Relaxed structures: amorphous SiO2/HfO2 with an oxide layer of 50% Ba and 50% U

Each slab has the added oxide between SiO2 below and HfO2 above. Learned potentials melted, quenched and relaxed it. DFT then relaxed only its middle, for up to 12 steps.

A slab (Ba4Hf24O112Si24U4), relaxed in r2SCAN:
168
Lattice="10.5 0 0 0 10.5 0 0 0 30" pbc="T T F"
O 3.78 10.468 5.22
O 1.109 0.936 5.299
O 9.047 0.356 5.509
O 6.567 9.819 5.479
O 8.426 7.992 5.637
Si 2.573 0.771 5.979
Si 8.095 9.594 6.011
Si 10.237 1.318 6.134
O 10.096 2.97 6.144
O 6.473 6.124 6.136
Si 5.128 10.182 6.144
O 3.135 2.263 6.318
O 8.878 5.301 6.383
Si 7.968 6.648 6.493
O 5.051 3.951 6.663
O 5.435 1.147 6.826
O 4.681 8.892 7.029
Si 4.541 2.48 7.114
Si 9.962 4.317 7.106
Si 5.628 5.337 7.286
O 0.673 5.413 7.386
O 2.347 10.496 7.415
O 8.275 9.634 7.624
O 10.433 0.871 7.688
O 2.32 7.533 7.804
O 4.578 6.407 7.894
Si 3.906 7.888 8.043
O 7.896 7.128 8.062
Si 0.96 6.769 8.279
O 10.276 7.886 8.267
Si 1.273 0.52 8.519
O 6.603 4.826 8.485
O 9.624 3.639 8.553
Si 8.754 8.41 8.575
O 4.354 2.448 8.721
O 1.658 2.021 9.097
O 3.96 8.294 9.601
O 0.994 10.075 9.745
O 1.106 6.346 9.873
Si 6.809 5.156 10.037
Si 9.391 3.559 10.129
O 8.429 8.652 10.138
Si 4.491 3.171 10.158
O 3.021 3.808 10.367
Si 1.754 2.818 10.465
O 8.32 4.765 10.466
O 5.586 4.263 10.613
O 6.678 6.64 10.702
O 8.812 2.258 10.834
O 0.433 3.743 10.779
O 5.946 9.186 10.861
Si 7.166 8.16 11.037
Si 4.373 8.807 11.058
O 4.708 1.972 11.224
O 3.492 10.12 11.419
O 2.104 1.799 11.728
Si 3.579 1.116 11.978
U 1.025 5.933 12.044
Ba 0.195 9.896 12.012
O 2.765 5.531 12.144
O 9.879 6.741 12.06
O 4.214 7.831 12.334
O 7.966 0.332 12.562
O 7.616 8.204 12.598
Hf 8.333 2.311 12.829
O 9.276 4.337 12.926
O 6.863 3.765 13.05
O 1.71 7.805 13.071
O 3.995 1.151 13.536
U 7.868 5.529 13.454
Si 7.468 9.618 13.493
O 10.176 2.018 13.565
Si 3.239 7.83 13.692
O 1.26 4.256 13.833
O 5.907 9.752 13.849
Ba 3.9 4.191 14.322
O 6.356 6.052 14.404
O 3.411 9.3 14.449
Si 4.579 10.431 14.494
Si 0.443 3.073 14.565
O 8.514 9.436 14.682
O 3.558 6.751 14.819
O 7.756 2.083 14.864
O 9.038 6.169 14.921
O 1.459 2.156 15.46
O 9.864 3.663 15.712
O 4.959 0.522 15.892
O 0.122 0.233 16.566
O 10.465 7.708 16.641
U 8.101 2.605 16.686
O 3.565 3.354 16.746
U 9.152 9.29 16.734
Hf 9.925 5.709 16.765
Si 1.296 1.373 16.896
O 6.187 2.806 16.922
Ba 5.645 6.822 16.975
O 7.848 7.997 17.047
O 1.299 5.289 17.12
O 7.868 0.464 17.237
O 2.643 0.587 17.246
O 7.986 4.691 17.211
Ba 2.422 8.158 17.404
Hf 4.429 1.674 17.45
O 0.807 2.397 18.078
Hf 2.482 4.167 18.326
O 4.541 8.915 18.43
O 3.783 5.661 18.695
O 8.614 2.6 18.799
O 9.563 5.889 18.771
O 9.38 9.617 18.868
O 5.832 1.258 19.076
O 3.472 2.507 19.087
Hf 7.734 0.416 19.364
Hf 7.866 4.69 19.356
O 6.594 6.24 19.37
O 1.196 7.75 19.891
O 1.131 4.218 19.982
Hf 0.03 2.354 20.167
O 6.256 3.86 20.202
O 6.845 9.446 20.172
O 0.94 0.641 20.301
Hf 4.906 9.367 20.278
Hf 4.935 5.772 20.392
Hf 4.834 2.424 20.515
Hf 0.134 6.058 20.464
Hf 0.068 9.288 20.483
O 8.962 0.905 20.866
O 9.162 4.321 20.881
O 4.162 7.587 20.929
O 4.045 0.577 20.984
O 3.841 4.175 21.018
O 9.384 7.637 20.997
O 5.163 2.411 22.584
O 10.41 2.41 22.578
O 5.162 5.912 22.585
O 10.413 5.906 22.576
O 5.165 9.407 22.582
O 10.412 9.408 22.578
O 2.637 2.413 22.78
O 7.883 2.411 22.772
O 2.636 5.914 22.779
O 7.885 5.914 22.771
O 2.635 9.415 22.78
O 7.887 9.411 22.772
Hf 3.751 0.663 23.071
Hf 9 0.663 23.06
Hf 3.751 4.165 23.069
Hf 9 4.162 23.058
Hf 3.749 7.665 23.07
Hf 9.001 7.662 23.059
Hf 1.164 2.412 24.164
Hf 6.417 2.41 24.166
Hf 1.163 5.91 24.165
Hf 6.419 5.912 24.166
Hf 1.162 9.411 24.166
Hf 6.419 9.409 24.166
O 5.125 0.661 24.541
O 10.371 0.662 24.533
O 5.124 4.165 24.541
O 10.37 4.163 24.532
O 5.123 7.667 24.54
O 10.37 7.662 24.533
O 2.311 0.663 24.595
O 7.566 0.661 24.587
O 2.312 4.162 24.592
O 7.564 4.162 24.584
O 2.309 7.662 24.593
O 7.567 7.66 24.589

A slab (Ba4Hf24O112Si24U4), relaxed in r2SCAN:
168
Lattice="10.5 0 0 0 10.5 0 0 0 30" pbc="T T F"
O 0.8 4.905 5.182
O 2.121 7.28 5.166
O 0.813 2.128 5.528
O 10.127 7.461 5.537
O 3.674 9.359 5.472
O 4.831 1.484 5.576
O 3.021 3.514 5.643
Si 0.868 6.426 5.75
O 6.137 9.443 5.807
Si 1.425 3.586 5.931
O 0.05 10.174 5.941
Si 4.831 10.38 6.05
Si 3.241 7.932 6.138
Si 4.372 2.923 6.332
O 5.405 4.219 6.316
O 4.287 6.705 6.323
Si 9.913 8.779 6.491
O 6.742 6.724 6.559
Si 0.687 0.964 6.678
O 8.355 8.876 6.721
Si 6.857 8.357 6.803
Si 5.452 5.758 6.929
O 2.126 0.716 7.42
O 1.055 6.288 7.369
O 1.073 3.748 7.506
O 4.603 10.493 7.642
O 2.691 8.242 7.656
O 10.264 1.556 7.901
O 4.023 2.496 7.875
O 0.096 8.623 7.953
Si 3.498 0.993 8.273
Si 1.317 7.613 8.259
O 6.269 8.581 8.289
O 5.309 5.519 8.536
Si 0.381 2.865 8.661
O 9.536 3.377 9.454
O 3.53 0.782 9.849
O 1.536 2.73 9.815
O 1.255 7.313 9.815
Si 6.91 8.513 9.788
O 8.459 8.456 9.919
Si 5.143 6.055 10.073
O 7.348 1.747 10.293
O 3.746 6.839 10.312
Ba 9.22 6.12 10.414
O 6.346 7.077 10.422
O 6.179 9.762 10.593
Si 8.764 2.539 10.705
O 1.82 5.11 10.855
Si 2.266 6.678 10.939
O 9.709 1.206 11.032
O 5.24 4.848 11.137
Si 1.925 3.543 11.172
Si 6.738 0.617 11.278
O 1.926 10.166 11.53
O 3.417 3.104 11.718
O 8.481 3.658 11.784
U 3.499 0.409 11.899
O 5.402 1.142 12.088
O 0.875 3.194 12.335
O 1.96 7.419 12.292
Si 9.46 0.253 12.354
O 7.792 0.3 12.498
Si 4.543 4.158 12.455
O 9.985 9.275 12.596
O 9.732 6.414 12.815
O 3.572 5.274 13.183
O 5.606 3.55 13.446
O 10.024 1.217 13.543
O 2.212 1.341 13.605
Si 0.812 2.191 13.604
Hf 0.399 7.725 13.566
O 3.965 9.972 13.657
Ba 7.963 5.016 13.9
Si 3.361 5.993 14.642
O 1.341 9.438 14.718
Ba 6.457 1.468 14.849
O 4.653 6.995 14.825
O 1.97 6.808 14.876
O 0.674 2.971 14.992
U 2.763 10.443 15.409
O 10.094 7.341 15.528
O 7.118 7.711 15.541
O 3.877 1.548 15.765
O 3.24 4.849 15.78
O 8.364 3.377 16.019
Si 5.55 7.782 15.951
O 9.16 0.92 16.261
O 5.067 9.32 16.335
O 5.521 3.636 16.609
U 10.259 2.253 16.824
Hf 1.247 7.367 16.898
Hf 8.644 7.771 16.939
O 2.691 8.773 16.878
O 1.56 0.728 16.956
Hf 3.587 3.339 16.955
O 5.248 7.004 17.364
O 1.276 3.193 17.509
Hf 7.229 3.977 17.528
O 8.22 5.932 17.59
O 10.448 8.485 17.756
O 7.605 9.045 18.077
O 0.396 5.979 18.337
Hf 4.229 8.858 18.337
O 3.813 1.646 18.399
O 6.518 2.308 18.717
O 9.069 3.721 18.714
O 3.513 4.398 18.71
O 10.243 1.172 18.798
O 3.051 7.17 18.834
Hf 1.819 0.913 19.108
O 6.408 4.892 19.17
Hf 4.741 6.05 19.169
Si 5.208 1.45 19.253
O 5.567 10.363 19.329
O 2.866 9.796 19.425
U 9.429 5.535 19.575
O 5.482 7.845 19.839
O 8.822 7.443 19.944
Hf 7.209 8.918 19.92
O 1.711 2.495 20.281
Hf 2.663 4.11 20.593
Ba 1.262 8.103 20.607
Hf 9.603 1.249 20.667
O 4.937 2.216 20.676
Hf 6.551 3.508 20.689
O 1.117 5.295 20.949
O 8.256 10.323 20.937
O 0.851 0.175 20.971
O 8.127 2.476 21.042
O 4.507 5.142 21.032
O 8.109 5.12 21.017
O 2.837 3.893 22.691
O 6.334 3.895 22.693
O 9.836 3.89 22.695
O 2.836 9.142 22.707
O 6.335 9.143 22.707
O 9.835 9.139 22.706
O 2.837 1.168 22.895
O 6.339 1.168 22.897
O 9.837 1.162 22.899
O 2.836 6.42 22.892
O 6.342 6.42 22.897
O 9.839 6.418 22.893
Hf 1.088 0.053 23.191
Hf 4.587 0.055 23.191
Hf 8.086 0.053 23.193
Hf 1.087 5.305 23.177
Hf 4.588 5.308 23.177
Hf 8.089 5.306 23.18
Hf 2.838 2.644 24.276
Hf 6.338 2.643 24.278
Hf 9.838 2.639 24.279
Hf 2.838 7.886 24.286
Hf 6.339 7.889 24.288
Hf 9.839 7.886 24.286
O 1.09 3.934 24.648
O 4.584 3.936 24.648
O 8.083 3.932 24.65
O 1.088 1.495 24.709
O 4.588 1.497 24.707
O 8.088 1.494 24.712
O 1.087 6.74 24.708
O 4.587 6.741 24.706
O 8.093 6.739 24.711
O 1.088 9.181 24.662
O 4.586 9.181 24.662
O 8.083 9.18 24.664

A slab (Ba4Hf24O112Si24U4), relaxed in r2SCAN:
168
Lattice="10.5 0 0 0 10.5 0 0 0 30" pbc="T T F"
O 8.537 1.519 5.172
O 7.627 9.33 5.209
O 7.318 6.586 5.274
O 8.149 4.062 5.447
O 9.685 7.836 5.404
O 0.241 3.421 5.515
O 1.026 5.926 5.678
Si 9.214 2.897 5.831
O 5.529 4.662 5.819
Si 8.112 7.9 5.839
Si 7.677 0.293 5.903
Si 7.079 5.138 6.009
O 2.837 4.144 6.066
O 6.146 0.677 6.336
Si 1.261 4.443 6.316
Si 0.442 7.311 6.257
O 1.574 8.473 6.523
Si 4.309 4.074 6.745
O 4.557 2.524 7.057
O 8.451 0.153 7.321
O 9.367 2.627 7.429
O 7.882 7.853 7.46
O 7.405 5.312 7.601
Si 5.653 1.527 7.656
O 10.353 6.924 7.708
O 3.285 7.091 7.821
O 0.984 4.418 7.936
Si 2.449 8.462 7.906
Si 8.473 1.536 8.189
O 4.376 4.827 8.179
O 7.002 2.208 8.259
O 3.362 9.729 8.254
Si 7.291 6.694 8.449
O 5.745 7.101 8.597
Si 4.351 6.326 8.755
O 5.276 0.617 8.927
Si 0.079 7.595 9.158
O 9.788 8.997 9.202
O 1.601 8.171 9.283
Si 3.901 0.08 9.522
O 9.017 1.062 9.647
O 3.055 1.375 10.017
O 7.803 6.853 9.964
Si 9.275 10.091 10.243
O 3.912 6.127 10.314
O 10.437 6.735 10.548
O 4.091 9.515 10.737
O 7.924 9.414 10.82
O 2.308 3.948 11.035
O 4.599 3.445 11.144
Si 3.186 2.51 11.187
Si 7.502 7.903 11.204
Si 3.717 4.838 11.322
O 10.399 10.285 11.441
O 9.226 4.683 11.766
O 6.006 8.054 11.77
Si 9.718 6.224 11.945
Ba 2.18 7.736 12.016
Si 4.995 9.307 12.114
O 8.481 7.224 12.304
O 5.712 0.211 12.444
O 10.108 2.271 12.505
O 2.837 1.901 12.613
Si 10.076 0.649 12.787
O 7.515 2.946 12.808
Si 9.017 3.46 12.772
O 3.588 5.522 12.763
O 8.511 0.251 13.114
O 0.232 6.261 13.186
O 3.978 8.917 13.278
Ba 1.778 4.036 13.769
U 6.898 1.218 13.888
O 0.446 0.243 14.061
O 9.421 3.952 14.347
Ba 3.187 0.465 14.682
O 5.504 2.13 14.692
O 9.663 8.327 14.807
O 7.649 6.211 15.224
O 6.697 10.101 15.182
O 8.648 1.646 15.335
U 9.406 6.112 15.634
Si 9.558 2.905 15.69
O 0.652 2.668 15.884
U 9.825 9.823 15.892
O 0.636 5.601 15.982
Ba 4.984 5.671 16.059
O 1.569 9.402 16.061
O 3.016 4.185 16.268
O 5.316 8.15 16.832
O 9.102 3.873 16.896
O 4.428 0.385 17.101
O 8.277 8.78 17.148
U 6.257 9.716 17.208
O 9.998 0.555 17.286
Hf 1.543 3.78 17.347
O 2.806 7.326 17.44
Si 1.684 8.491 17.376
O 0.149 7.997 17.533
O 8.88 6.13 17.736
O 7.297 0.63 18.001
O 2.382 2.454 18.597
O 0.765 5.162 18.745
O 2.128 9.425 18.689
Hf 3.762 0.986 18.94
O 5.069 6.223 18.879
O 5.098 2.376 18.959
O 10.386 2.624 18.989
Hf 9.237 4.457 19.023
Hf 9.051 7.76 18.976
Hf 3.873 7.786 19.116
O 4.862 9.582 19.167
Hf 9.04 1.095 19.252
O 9.791 9.679 19.406
O 7.911 3.001 19.484
O 7.234 8.343 19.57
O 8.146 5.899 20.038
O 2.424 7.504 20.438
O 2.297 0.718 20.516
Hf 1.288 2.538 20.524
Hf 6.251 2.491 20.493
Hf 6.238 6.118 20.492
Hf 0.977 9.566 20.479
O 7.554 0.707 20.632
Hf 1.315 5.785 20.633
Hf 6.252 9.689 20.662
O 10.329 7.649 20.79
O 2.405 4.197 20.851
O 4.979 0.825 21.015
O 10.322 0.924 21.011
O 5.52 4.328 21.001
O 10.244 4.331 20.996
O 5.123 7.803 21.045
O 0.977 2.535 22.681
O 6.224 2.54 22.66
O 0.975 6.04 22.684
O 6.222 6.045 22.663
O 0.977 9.542 22.682
O 6.222 9.551 22.659
O 3.695 2.543 22.864
O 8.949 2.537 22.868
O 3.693 6.044 22.86
O 8.95 6.041 22.871
O 3.693 9.544 22.862
O 8.949 9.54 22.866
Hf 4.812 0.794 23.143
Hf 4.811 4.294 23.144
Hf 4.81 7.795 23.142
Hf 10.067 0.789 23.163
Hf 10.064 4.289 23.166
Hf 10.065 7.792 23.165
Hf 7.472 2.538 24.249
Hf 7.473 6.042 24.25
Hf 7.473 9.542 24.247
Hf 2.231 2.54 24.263
Hf 2.232 6.041 24.263
Hf 2.231 9.541 24.264
O 0.936 0.793 24.64
O 6.18 0.798 24.619
O 0.935 4.291 24.64
O 6.179 4.295 24.617
O 0.936 7.793 24.64
O 6.18 7.801 24.613
O 3.381 0.79 24.68
O 8.622 0.788 24.682
O 3.379 4.293 24.678
O 8.619 4.288 24.681
O 3.38 7.791 24.679
O 8.62 7.792 24.683

A slab (Ba4Hf24O112Si24U4), relaxed in r2SCAN:
168
Lattice="10.5 0 0 0 10.5 0 0 0 30" pbc="T T F"
O 0.289 7.352 5.269
O 8.168 8.371 5.268
O 7.539 0.433 5.427
O 5.524 9.154 5.399
O 8.546 5.795 5.477
O 2.95 8.216 5.474
O 7.878 3.098 5.803
Si 9.219 7.242 5.802
Si 7.068 9.426 5.869
O 3.415 0.221 6.13
Si 4.06 9.236 6.128
O 9.895 1.526 6.196
O 10.325 4.081 6.174
Si 1.636 7.568 6.195
Si 8.265 1.59 6.304
O 1.94 2.366 6.323
Si 8.732 4.411 6.296
Si 0.412 2.685 6.739
O 2.099 6.208 6.968
Si 2.875 1.327 7.173
O 9.375 7.399 7.419
O 1.203 8.597 7.385
O 7.112 9.356 7.501
O 4.313 8.902 7.68
O 4.19 2.051 7.819
O 8.316 4.594 7.839
O 7.849 1.303 7.883
O 9.588 9.929 8.133
Si 10.303 8.498 8.183
O 1.874 0.763 8.363
O 0.317 2.795 8.368
O 5.764 4.244 8.368
O 3.12 4.274 8.393
Si 2.657 5.803 8.443
Si 8.041 10.284 8.469
Si 4.426 3.384 8.722
O 3.954 6.67 8.899
Si 7.22 4.528 8.987
Si 4.36 8.218 9.108
Si 0.94 1.697 9.344
O 1.525 5.954 9.576
O 10.462 8.018 9.723
O 7.169 5.917 9.784
O 5.74 8.448 9.882
O 7.667 3.359 10.024
O 3.278 9.038 9.979
O 7.713 10.044 10.033
O 4.62 3.161 10.321
O 10.297 1.161 10.393
O 2.064 2.268 10.368
Si 0.655 6.844 10.643
Si 6.821 9.014 10.933
Si 6.836 6.229 11.344
Si 2.735 8.928 11.47
Si 7.676 3.375 11.627
O 1.783 7.649 11.586
O 7.57 7.709 11.57
Si 2.261 1.379 11.697
O 10.359 5.963 11.662
O 5.338 6.29 11.777
O 1.907 10.284 11.756
Si 4.816 2.723 11.874
O 3.831 1.396 12.01
Si 10.006 1.441 12.001
O 6.427 2.443 12.136
O 9.064 2.765 12.208
O 7.567 4.932 12.168
O 6.226 9.865 12.212
O 3.87 8.767 12.621
O 9.366 0.179 12.733
O 1.005 1.858 12.668
O 4.369 3.635 13.102
Ba 3.395 5.865 13.079
Si 5.096 9.551 13.395
Ba 9.52 5.519 13.982
O 9.117 8.155 14.125
O 4.557 0.246 14.292
O 5.963 8.526 14.361
U 8.277 9.736 14.424
O 2.314 7.742 14.652
Ba 1.928 0.126 14.806
O 7.521 0.916 15.004
Ba 5.371 2.452 15.336
O 10.261 3.089 15.345
O 9.813 0.05 15.469
O 2.569 2.939 15.587
O 7.176 6.268 15.578
O 4.294 6.234 15.792
O 1.199 5.48 15.97
U 5.947 7.44 16.284
Hf 9.075 1.782 16.387
O 7.659 3.249 16.421
U 2.396 7.178 16.441
O 7.536 8.944 16.497
O 1.127 8.838 16.556
U 1.178 3.419 16.786
O 4.125 8.591 16.774
O 0.793 1.39 17.054
O 9.683 3.138 17.993
O 9.173 0.55 18.143
O 8.937 5.809 18.09
O 2.907 5.874 18.135
O 2.737 3.138 18.204
O 5.792 3.06 18.223
Hf 7.718 4.218 18.193
O 5.941 5.643 18.173
Hf 0.713 9.919 18.215
O 2.689 0.331 18.338
O 6.043 8.264 18.343
O 5.957 0.256 18.393
Hf 4.31 4.279 18.746
Hf 7.771 9.5 18.69
O 2.108 8.398 18.802
O 9.741 8.575 18.772
Hf 4.244 9.546 18.752
Hf 9.351 6.78 19.737
Hf 6.018 1.692 19.827
Hf 9.605 1.847 19.835
O 7.804 2.845 19.763
Hf 2.494 1.75 19.858
Hf 2.567 6.85 19.912
Hf 6.058 6.873 19.889
O 0.809 2.816 20.064
O 4.301 8.052 20.107
O 7.708 8.067 20.11
O 0.687 0.281 20.159
O 4.244 2.861 20.199
O 0.722 6.047 20.222
O 7.733 0.322 20.308
O 4.268 5.541 20.338
O 7.669 5.522 20.311
O 4.265 0.331 20.357
O 2.488 1.485 21.977
O 5.985 1.482 21.976
O 9.488 1.48 21.976
O 2.481 6.733 21.972
O 5.987 6.731 21.974
O 9.49 6.73 21.974
O 2.486 4.207 22.167
O 5.988 4.205 22.167
O 9.487 4.202 22.163
O 2.488 9.459 22.168
O 5.987 9.455 22.166
O 9.487 9.454 22.165
Hf 0.738 0.075 22.459
Hf 4.238 0.076 22.46
Hf 7.738 0.073 22.458
Hf 0.736 5.324 22.456
Hf 4.237 5.323 22.455
Hf 7.739 5.322 22.456
Hf 2.486 2.739 23.56
Hf 5.987 2.737 23.559
Hf 9.487 2.738 23.558
Hf 2.486 7.987 23.556
Hf 5.987 7.988 23.555
Hf 9.487 7.987 23.556
O 0.737 1.447 23.931
O 4.238 1.448 23.932
O 7.737 1.446 23.927
O 0.737 6.696 23.929
O 4.233 6.697 23.923
O 7.739 6.696 23.926
O 0.735 3.889 23.985
O 4.236 3.889 23.985
O 7.739 3.888 23.986
O 0.736 9.138 23.985
O 4.237 9.138 23.985
O 7.736 9.137 23.985

A slab (Ba4Hf24O112Si24U4), relaxed in r2SCAN:
168
Lattice="10.5 0 0 0 10.5 0 0 0 30" pbc="T T F"
O 8.62 4.161 5.094
O 5.714 4.137 5.286
O 0.747 5.16 5.252
O 2.702 7.331 5.379
O 5.277 7.773 5.565
O 3.892 2.138 5.714
O 7.341 6.293 5.703
Si 7.195 4.681 5.764
Si 10.064 4.243 5.913
O 3.81 9.864 5.891
O 3.202 4.806 6.002
Si 2.022 5.938 5.968
Si 4.367 3.67 6.136
Si 3.845 8.242 6.133
O 0.061 2.708 6.262
Si 6.628 7.547 6.419
O 7.486 8.92 6.351
O 9.301 0.423 6.532
Si 3.911 0.792 6.672
Si 8.727 9.537 7.183
O 7.202 4.192 7.302
O 9.757 8.275 7.265
Si 9.943 1.676 7.387
O 9.688 4.899 7.365
O 1.394 6.51 7.351
O 2.667 0.768 7.682
O 5.21 1.019 7.667
O 4.679 3.568 7.726
O 3.847 7.892 7.737
O 6.277 7.185 7.986
Si 0.535 7.675 8.072
Si 8.517 4.153 8.222
O 8.979 2.593 8.338
O 1.433 8.998 8.315
O 0.371 0.977 8.518
O 8.257 10.079 8.633
Si 1.675 0.043 8.719
Si 5.148 2.332 8.654
Si 4.896 7.31 8.844
O 6.619 1.93 9.345
O 10.37 7.256 9.476
O 8.238 4.794 9.628
O 4.434 5.953 9.605
Si 7.595 0.625 9.772
O 4.155 2.392 9.92
O 4.914 8.435 9.963
O 2.078 0.22 10.294
O 1.948 6.297 10.367
O 8.761 1.018 10.749
O 6.736 10.087 10.728
Si 3.394 5.881 10.866
Si 0.469 6.729 10.898
Si 8.473 5.494 11.1
Si 5.483 9.24 11.214
Ba 10.409 2.622 11.253
O 10.139 5.341 11.262
O 8.024 6.968 11.281
Si 4.057 2.986 11.421
O 3.221 4.356 11.374
O 4.346 10.287 11.636
Si 2.871 0.345 11.717
O 7.894 4.321 12.094
O 3.788 6.819 12.112
O 0.49 7.703 12.141
O 3.017 1.936 12.154
O 5.439 3.225 12.177
O 5.88 8.328 12.488
Ba 8.773 9.128 12.473
O 2.107 10.137 12.939
Si 6.535 4.183 13.008
O 10.327 0.965 13.108
O 5.908 5.686 13.09
Si 5.058 7.057 13.183
Si 0.951 0.267 13.938
O 6.817 3.521 14.4
Ba 1.94 7.331 14.352
O 4.392 7.423 14.552
O 0.469 9.538 14.878
O 1.694 1.199 15.079
O 2.275 3.993 15.148
O 8.305 7.847 15.05
O 4.593 0.986 15.345
U 3.378 2.557 15.479
O 4.557 3.566 16.535
O 2.431 9.021 16.743
Ba 7.139 3.724 16.754
O 6.348 9.115 16.809
U 8.069 7.935 16.889
U 1.075 10.257 16.977
Hf 5.02 0.025 17.088
O 9.8 9.034 17.226
O 3.052 1.109 17.495
O 10.345 1.12 17.457
O 6.812 6.411 17.477
O 9.831 6.379 17.504
O 6.366 1.291 17.593
O 8.206 7.806 19.137
O 4.78 10.364 19.213
O 8.311 2.52 19.261
O 1.394 5.167 19.321
O 1.384 7.675 19.277
O 4.716 7.684 19.308
O 1.281 10.371 19.279
O 8.307 0.007 19.43
O 1.292 2.405 19.397
O 4.794 2.401 19.449
O 4.753 5.195 19.377
O 8.285 5.224 19.385
U 10.101 6.45 19.395
Hf 6.425 6.494 19.545
Hf 3.054 1.338 19.606
Hf 6.605 1.304 19.615
Hf 10.007 1.314 19.629
Hf 3.088 6.503 19.748
Hf 4.793 9.106 20.836
Hf 1.318 3.814 20.878
Hf 4.812 3.837 20.883
Hf 8.269 3.86 20.882
Hf 1.307 9.113 20.866
Hf 8.257 9.144 20.856
O 6.55 7.983 21.011
O 10.017 7.985 20.956
O 6.592 2.745 21.127
O 10.018 2.766 21.122
O 3.041 0.011 21.248
O 3.038 2.762 21.156
O 10.099 5.317 21.248
O 3.036 7.97 21.167
O 10.106 0.021 21.3
O 3.036 5.283 21.344
O 6.54 5.277 21.286
O 6.486 10.498 21.292
O 1.294 4.134 22.979
O 4.793 4.139 22.977
O 8.301 4.134 22.979
O 1.298 9.383 22.987
O 4.796 9.388 22.985
O 8.306 9.383 22.988
O 1.293 1.411 23.182
O 4.795 1.413 23.177
O 8.298 1.409 23.181
O 1.296 6.662 23.18
O 4.797 6.666 23.172
O 8.298 6.662 23.177
Hf 3.044 0.3 23.469
Hf 6.545 0.3 23.469
Hf 10.047 0.297 23.473
Hf 10.047 5.549 23.465
Hf 3.047 5.551 23.461
Hf 6.546 5.552 23.46
Hf 1.294 2.889 24.567
Hf 4.794 2.889 24.561
Hf 8.295 2.886 24.565
Hf 1.297 8.134 24.571
Hf 4.798 8.136 24.567
Hf 8.3 8.133 24.57
O 3.044 4.184 24.936
O 6.543 4.183 24.931
O 10.045 4.182 24.941
O 3.046 9.431 24.943
O 6.548 9.431 24.941
O 10.05 9.43 24.95
O 3.045 1.743 24.991
O 6.543 1.743 24.989
O 10.043 1.741 24.995
O 3.05 6.989 24.989
O 6.547 6.989 24.988
O 10.046 6.987 24.993
